Relaxed structures from a DFT study of the In vacancy at the perfect screw dislocation in InP (F-43m)

They can include metastable forms and reference structures, such as a clean host or a free molecule. Learned potentials proposed many of the starting structures, and made any amorphous part.

The defect in the dipole's cell (In287P288, charge -3), relaxed in r2SCAN:
575
Lattice="22.1075 -20.4519 2.0873 21.4886 20.4519 -2.0897 0 0 16.707" pbc="T T T"
In 31.321 10.643 -1.021
P 14.395 9.722 -0.791
P 28.889 9.872 -0.801
In 14.393 7.17 -0.696
P 26.485 6.445 -0.604
P 21.651 9.804 -0.568
In 16.802 10.595 -0.635
In 24.062 10.676 -0.615
P 16.8 13.147 -0.608
In 26.462 14.108 -0.642
P 19.255 6.374 -0.534
In 21.666 7.245 -0.514
P 24.052 13.237 -0.545
In 19.201 14.025 -0.516
In 19.291 3.821 -0.368
P 19.181 16.576 -0.355
In 21.573 17.462 -0.332
In 17.114 0.404 -0.031
In 42.357 0.413 0.022
P 21.486 20.007 -0.026
P 14.778 -0.532 0.057
In 6.019 0.499 0.108
P 29.39 -0.247 0.318
P 26.815 -3.753 0.43
In 14.705 -3.075 0.419
P 5.914 3.038 0.419
In 37.345 3.712 0.446
In 29.239 -2.799 0.586
P 34.957 2.802 0.6
P 12.351 -4.045 0.742
In 8.323 3.853 0.682
In 12.287 -6.566 0.822
P 8.328 6.418 0.788
P 31.624 -7.226 0.857
In 32.534 7.197 0.908
P 10.746 9.782 1.023
P 32.543 9.774 1.027
In 30.142 3.866 1.1
In 10.746 7.222 1.137
P 9.838 -7.244 1.183
In 34.029 -6.377 1.188
P 34.009 -3.822 1.191
P 30.103 6.437 1.204
In 13.167 10.614 1.252
In 27.695 10.698 1.327
P 13.234 2.89 1.388
P 15.618 6.336 1.429
P 27.695 13.266 1.413
P 11.154 -0.613 1.526
In 18.03 7.203 1.538
In 25.289 7.278 1.495
P 18.019 9.759 1.469
P 25.278 9.842 1.465
In 20.427 10.633 1.521
In 15.563 14.022 1.456
P 4.945 -3.783 1.639
In 36.407 -3.001 1.601
In 7.343 -2.876 1.563
P 27.72 2.999 1.616
In 15.634 3.778 1.595
P 22.877 6.403 1.582
P 20.415 13.189 1.572
In 22.82 14.064 1.563
In 22.905 3.842 1.747
P 22.789 16.617 1.738
P 20.498 2.963 1.754
P 36.2 -0.472 1.925
In 13.464 0.382 2.013
In 27.629 0.414 1.999
P 18.213 -0.469 2.126
P 25.268 -0.442 2.09
In 20.613 0.418 2.082
In 38.622 0.364 2.062
In 2.372 0.455 2.082
P 7.24 -0.354 2.173
P 20.792 -17.49 2.408
In 23.188 -16.604 2.415
P 23.107 -3.845 2.403
In 18.291 -3.02 2.394
P 15.888 -3.899 2.532
In 25.523 -2.97 2.462
P 38.61 2.908 2.5
In 4.708 3.879 2.524
P 23.171 -14.048 2.568
In 18.302 -13.279 2.608
In 25.577 -13.177 2.647
In 20.725 -9.833 2.618
P 20.725 -7.274 2.564
In 23.134 -6.394 2.574
P 15.899 -14.16 2.711
P 18.318 -10.713 2.671
P 25.579 -10.621 2.675
P 27.991 -7.194 2.727
In 15.892 -6.457 2.67
P 30.447 -3.814 2.711
In 11.04 -3.021 2.702
In 31.016 0.463 2.696
In 27.987 -9.741 2.816
P 9.554 3.126 2.843
In 33.722 3.677 2.783
In 13.476 -9.876 2.886
P 13.488 -7.313 2.924
In 30.417 -6.348 2.914
P 33.748 6.279 2.939
In 9.486 0.59 3.092
P 31.275 2.988 3.196
In 31.327 10.646 3.152
P 35.268 -7.289 3.291
In 8.628 -6.335 3.318
In 32.844 -2.979 3.301
P 11.984 6.349 3.278
In 28.927 7.234 3.348
In 11.991 3.779 3.4
P 14.38 9.765 3.383
P 28.91 9.814 3.378
P 8.665 -3.758 3.516
In 14.395 7.205 3.482
In 16.794 10.617 3.538
In 26.457 14.097 3.529
P 19.246 6.353 3.644
P 26.5 6.426 3.573
P 21.645 9.793 3.608
In 24.055 10.666 3.565
P 16.781 13.172 3.56
P 24.048 13.226 3.631
P 37.654 -3.882 3.676
P 16.858 2.915 3.733
In 26.541 3.86 3.697
In 21.657 7.233 3.662
In 19.187 14.04 3.66
In 40.047 -3.013 3.821
In 3.699 -2.95 3.773
P 24.125 2.998 3.848
In 19.271 3.795 3.816
P 19.157 16.595 3.818
In 21.555 17.473 3.848
P 39.959 -0.466 4.092
P 28.939 -0.38 4.096
P 21.453 20.02 4.149
P 32.687 -0.637 4.178
P 3.535 -0.414 4.159
P 21.813 -0.447 4.191
In 35.035 0.293 4.176
In 16.908 0.378 4.152
In 42.347 0.413 4.156
In 5.906 0.458 4.249
In 24.201 0.452 4.195
P 14.464 -0.491 4.259
P 24.417 -17.451 4.483
In 19.524 -16.667 4.515
P 19.501 -3.881 4.491
In 21.906 -2.995 4.472
In 19.515 -6.437 4.65
P 26.758 -3.794 4.597
In 14.638 -3.039 4.594
P 5.94 3.02 4.597
In 37.345 3.728 4.642
P 19.534 -14.104 4.681
P 26.798 -14.019 4.741
In 21.938 -13.222 4.662
P 21.946 -10.662 4.709
P 17.111 -7.317 4.742
P 24.356 -7.227 4.682
In 29.182 -2.873 4.675
In 14.668 -13.327 4.834
In 17.1 -9.88 4.773
In 24.356 -9.783 4.751
In 26.77 -6.341 4.784
P 34.953 2.84 4.83
In 29.206 -13.161 4.929
P 14.698 -10.758 4.928
P 29.209 -10.61 4.922
P 12.196 -3.784 4.891
In 8.323 3.968 4.904
P 31.64 -7.242 5.048
In 12.229 -6.384 4.99
P 8.314 6.499 4.978
In 32.54 7.16 5.08
In 31.632 -9.788 5.161
P 32.539 9.743 5.193
P 10.751 9.796 5.207
In 10.753 7.239 5.313
P 9.831 -7.229 5.364
In 34.075 -6.467 5.386
P 34.086 -3.956 5.405
P 30.136 6.318 5.393
In 30.161 3.706 5.456
In 13.169 10.622 5.458
In 27.69 10.68 5.48
P 13.218 2.826 5.601
P 15.61 6.314 5.597
P 18.015 9.755 5.635
P 25.276 9.824 5.638
P 27.679 13.244 5.585
In 7.365 -2.923 5.714
In 18.022 7.195 5.711
In 25.291 7.259 5.668
In 20.425 10.633 5.693
P 20.417 13.192 5.738
In 15.57 14.015 5.653
In 22.823 14.07 5.733
P 4.952 -3.798 5.809
In 36.443 -3.035 5.783
P 27.718 3.007 5.813
In 15.622 3.749 5.782
P 22.876 6.399 5.756
P 20.508 2.96 5.928
In 22.917 3.841 5.921
P 22.8 16.628 5.901
In 9.465 0.552 6.046
P 18.203 -0.484 6.227
P 36.433 -0.508 6.171
In 20.592 0.412 6.231
In 38.782 0.369 6.236
In 27.855 0.469 6.208
P 7.123 -0.414 6.301
P 25.428 -0.402 6.296
In 2.355 0.457 6.288
In 13.368 0.344 6.447
P 20.782 -17.492 6.571
In 23.18 -16.61 6.581
P 23.12 -3.833 6.59
In 18.274 -3.031 6.553
In 25.533 -2.943 6.642
P 23.174 -14.052 6.739
P 20.728 -7.268 6.749
P 15.874 -3.917 6.664
P 38.646 2.911 6.67
In 4.703 3.88 6.673
In 18.299 -13.273 6.786
In 25.58 -13.173 6.823
P 25.584 -10.618 6.85
In 20.724 -9.828 6.798
In 15.885 -6.475 6.828
In 23.139 -6.388 6.754
P 15.896 -14.148 6.901
P 18.317 -10.707 6.855
P 28.002 -7.194 6.898
P 30.439 -3.761 6.866
In 13.467 -9.89 7.02
In 27.998 -9.747 6.988
P 13.472 -7.324 7.019
P 9.542 2.988 6.973
In 33.71 3.708 7.041
In 30.421 -6.31 7.072
In 11.046 -3.132 7.133
P 33.756 6.306 7.136
P 32.998 -0.472 7.161
In 31.322 10.622 7.321
In 32.869 -2.956 7.417
P 11.968 6.342 7.45
P 35.267 -7.28 7.534
In 8.606 -6.361 7.504
In 28.922 7.242 7.483
P 28.901 9.812 7.533
P 11.158 -0.614 7.616
P 31.318 2.919 7.595
In 11.941 3.777 7.55
P 14.394 9.727 7.552
P 8.615 -3.798 7.727
P 26.503 6.414 7.748
In 14.392 7.174 7.652
In 16.801 10.599 7.714
In 24.062 10.672 7.735
P 16.798 13.151 7.738
In 26.461 14.107 7.701
P 19.257 6.371 7.818
In 21.669 7.241 7.839
P 21.65 9.801 7.782
P 24.05 13.234 7.804
In 19.199 14.031 7.835
P 37.655 -3.89 7.888
In 3.712 -2.933 7.939
P 16.897 2.928 7.914
In 26.543 3.85 7.921
In 40.045 -3.014 8.018
P 24.124 2.994 8.029
In 19.299 3.817 7.991
P 19.18 16.583 7.992
In 21.574 17.469 8.019
P 39.968 -0.469 8.331
P 3.614 -0.394 8.333
In 35.089 0.287 8.313
In 17.123 0.401 8.334
In 24.196 0.445 8.344
P 21.479 20.015 8.317
P 14.785 -0.535 8.416
P 21.79 -0.437 8.361
P 28.951 -0.399 8.386
In 42.347 0.418 8.358
In 6.014 0.5 8.46
In 21.892 -2.985 8.646
P 24.409 -17.445 8.656
In 19.546 -16.65 8.688
P 19.483 -3.867 8.665
In 31.336 0.492 8.74
In 21.949 -13.215 8.833
In 19.506 -6.425 8.826
P 26.757 -3.799 8.777
In 14.706 -3.079 8.774
P 5.912 3.039 8.77
In 37.39 3.743 8.808
P 19.546 -14.091 8.852
P 26.801 -14.015 8.918
P 21.954 -10.657 8.883
In 24.363 -9.779 8.927
P 17.097 -7.297 8.921
P 24.362 -7.225 8.859
In 29.179 -2.909 8.877
In 14.672 -13.287 9.018
In 17.093 -9.862 8.952
In 26.777 -6.346 8.956
P 35.011 2.838 9.019
In 8.322 3.854 9.035
In 29.203 -13.136 9.138
P 14.68 -10.711 9.106
P 29.213 -10.585 9.113
P 12.352 -4.052 9.094
P 8.326 6.419 9.141
P 31.634 -7.203 9.221
In 12.285 -6.574 9.173
In 31.639 -9.763 9.34
In 32.558 7.212 9.268
P 10.746 9.784 9.379
P 32.551 9.787 9.379
P 9.837 -7.261 9.531
In 10.744 7.222 9.49
In 34.039 -6.353 9.581
P 34.009 -3.787 9.645
P 30.116 6.492 9.584
In 13.173 10.594 9.605
In 27.698 10.692 9.647
P 13.234 2.887 9.739
In 30.154 3.946 9.651
P 27.696 13.261 9.75
P 15.619 6.334 9.774
In 25.299 7.267 9.843
P 18.02 9.76 9.816
P 25.283 9.833 9.809
In 15.579 13.998 9.821
In 7.341 -2.878 9.912
P 11.155 -0.616 9.879
In 15.633 3.777 9.943
P 22.885 6.399 9.933
In 18.029 7.203 9.886
In 20.428 10.634 9.87
P 20.417 13.191 9.919
In 22.821 14.066 9.911
P 4.943 -3.783 9.986
In 36.433 -3.038 9.986
P 27.761 3.017 10.012
P 20.516 2.963 10.112
In 22.927 3.838 10.11
P 22.79 16.62 10.086
P 36.347 -0.499 10.392
In 13.464 0.38 10.366
In 38.737 0.389 10.448
In 2.367 0.459 10.431
P 18.238 -0.461 10.492
P 7.236 -0.355 10.523
P 25.369 -0.408 10.484
In 20.647 0.42 10.465
In 27.757 0.458 10.45
P 20.793 -17.484 10.749
In 23.189 -16.598 10.762
P 23.115 -3.83 10.759
In 18.299 -3.014 10.753
In 25.528 -2.947 10.823
P 23.175 -14.042 10.917
P 20.732 -7.263 10.917
In 23.141 -6.381 10.927
P 15.896 -3.892 10.888
P 38.655 2.931 10.858
In 4.708 3.881 10.875
In 18.318 -13.262 10.96
In 25.582 -13.169 10.999
P 18.326 -10.698 11.023
P 25.589 -10.609 11.028
In 20.733 -9.822 10.97
In 15.897 -6.45 11.024
P 15.916 -14.134 11.067
P 28.008 -7.167 11.083
P 30.464 -3.73 11.077
In 11.041 -3.024 11.053
In 13.484 -9.864 11.24
In 27.998 -9.722 11.172
P 9.552 3.123 11.194
In 33.792 3.777 11.193
P 13.492 -7.303 11.277
In 30.432 -6.294 11.266
P 33.785 6.359 11.314
In 9.484 0.587 11.443
In 31.333 10.67 11.501
In 31.295 0.642 11.589
P 11.984 6.344 11.629
P 35.284 -7.312 11.653
In 8.628 -6.336 11.662
In 28.905 7.312 11.702
P 14.388 9.747 11.734
P 28.904 9.874 11.724
In 32.876 -2.984 11.817
P 31.352 3.197 11.752
In 11.989 3.775 11.75
In 14.398 7.191 11.832
P 8.664 -3.758 11.864
P 26.505 6.434 11.93
In 16.8 10.603 11.894
In 24.059 10.667 11.908
P 16.795 13.156 11.921
In 26.46 14.097 11.871
P 37.687 -3.908 12.046
P 19.245 6.358 11.992
In 21.657 7.236 12.008
P 21.647 9.796 11.956
P 24.05 13.228 11.978
In 19.198 14.032 12.016
In 3.7 -2.947 12.122
P 16.857 2.919 12.082
In 26.564 3.866 12.1
In 40.072 -3.017 12.185
P 24.149 3.003 12.216
In 19.27 3.8 12.161
P 19.173 16.585 12.179
In 21.567 17.472 12.204
P 40.006 -0.471 12.487
P 3.531 -0.412 12.508
In 16.907 0.383 12.501
In 42.385 0.419 12.524
P 21.469 20.017 12.519
P 14.465 -0.486 12.611
P 21.893 -0.422 12.567
P 29.074 -0.308 12.567
In 35.29 0.389 12.586
In 5.902 0.458 12.599
In 24.312 0.462 12.612
P 24.416 -17.446 12.832
P 19.523 -3.862 12.848
In 21.929 -2.972 12.837
In 19.562 -16.647 12.869
In 14.641 -3.033 12.947
P 5.937 3.02 12.949
P 19.552 -14.085 13.032
In 21.955 -13.206 13.014
P 24.368 -7.207 13.035
In 19.533 -6.417 13.005
P 26.765 -3.761 12.957
P 33 -0.623 13.017
In 37.408 3.77 13.001
P 26.797 -14.016 13.094
P 21.958 -10.646 13.061
In 17.122 -9.854 13.128
In 24.367 -9.765 13.103
P 17.127 -7.294 13.097
In 26.78 -6.314 13.137
In 29.18 -2.844 13.062
In 14.708 -13.28 13.192
P 12.199 -3.774 13.244
P 35.024 2.897 13.213
In 29.205 -13.159 13.282
P 14.72 -10.719 13.284
P 29.206 -10.607 13.278
In 12.234 -6.371 13.343
In 8.321 3.964 13.255
P 8.312 6.495 13.33
P 31.627 -7.232 13.403
In 32.554 7.236 13.447
In 31.627 -9.785 13.512
P 10.75 9.787 13.553
P 32.552 9.806 13.55
P 9.834 -7.209 13.714
In 34.076 -6.536 13.748
In 10.752 7.231 13.663
P 34.131 -4.03 13.806
P 30.119 6.513 13.768
In 13.176 10.587 13.811
In 27.681 10.707 13.838
In 30.191 3.964 13.939
P 27.676 13.265 13.939
P 13.216 2.827 13.952
P 15.61 6.312 13.953
In 25.284 7.276 14.018
P 18.019 9.752 13.993
P 25.272 9.839 13.988
In 20.429 10.63 14.047
In 15.577 13.998 14.009
In 36.477 -3.069 14.146
In 7.365 -2.922 14.064
In 15.619 3.749 14.133
P 22.871 6.41 14.105
In 18.023 7.193 14.064
P 20.424 13.188 14.095
In 22.83 14.067 14.087
P 4.952 -3.799 14.157
P 27.778 3.07 14.206
P 20.499 2.968 14.273
In 22.905 3.853 14.264
P 22.806 16.624 14.259
In 9.461 0.553 14.398
P 18.205 -0.476 14.572
P 36.522 -0.548 14.575
In 20.593 0.419 14.567
In 38.847 0.386 14.636
In 2.368 0.456 14.648
P 7.12 -0.414 14.652
P 25.627 -0.332 14.712
In 13.363 0.346 14.798
In 28.154 0.567 14.791
P 20.799 -17.486 14.93
In 23.193 -16.603 14.938
P 23.162 -3.798 14.948
In 18.282 -3.021 14.906
P 15.881 -3.903 15.018
In 25.578 -2.882 15.023
P 38.669 2.921 15.035
In 4.705 3.878 15.028
P 23.179 -14.046 15.094
In 18.329 -13.248 15.142
P 20.751 -7.245 15.103
In 23.164 -6.357 15.112
In 25.584 -13.168 15.179
P 18.337 -10.683 15.209
P 25.583 -10.613 15.204
In 20.744 -9.806 15.152
In 15.897 -6.459 15.182
P 30.398 -3.76 15.239
P 32.66 -0.464 15.225
P 15.928 -14.113 15.258
In 27.995 -9.745 15.345
P 27.992 -7.192 15.251
P 9.541 2.988 15.325
In 13.485 -9.858 15.377
P 13.483 -7.296 15.373
In 30.402 -6.306 15.435
In 33.615 3.758 15.385
In 11.046 -3.127 15.486
P 33.764 6.346 15.483
In 32.836 -2.967 15.717
P 31.314 2.771 15.813
P 11.968 6.34 15.803
P 35.284 -7.324 15.882
In 8.608 -6.352 15.858
In 11.941 3.777 15.904
In 28.891 7.318 15.877
P 11.155 -0.61 15.969
P 8.615 -3.79 16.08
P 37.67 -3.91 16.252
In 3.718 -2.938 16.294
P 16.89 2.932 16.266
In 26.507 3.88 16.262
In 40.055 -3.025 16.374
P 24.096 3.007 16.371
In 34.916 0.274 16.459
In 24.18 0.453 16.645
P 39.987 -0.485 16.72
P 3.621 -0.398 16.692
P 21.778 -0.433 16.693
P 24.412 -17.447 17.015
P 19.489 -3.863 17.016
In 21.899 -2.98 16.995
In 19.568 -16.643 17.051
P 19.556 -14.085 17.211
In 21.958 -13.207 17.19
P 21.963 -10.648 17.239
P 24.381 -7.206 17.215
In 19.514 -6.42 17.179
P 26.8 -14.018 17.272
In 17.103 -9.854 17.306
In 24.371 -9.764 17.282
P 17.104 -7.29 17.275
In 26.796 -6.309 17.312
In 14.682 -13.272 17.372
In 29.202 -13.143 17.491
P 14.689 -10.697 17.46
P 29.209 -10.594 17.464
In 31.637 -9.779 17.687
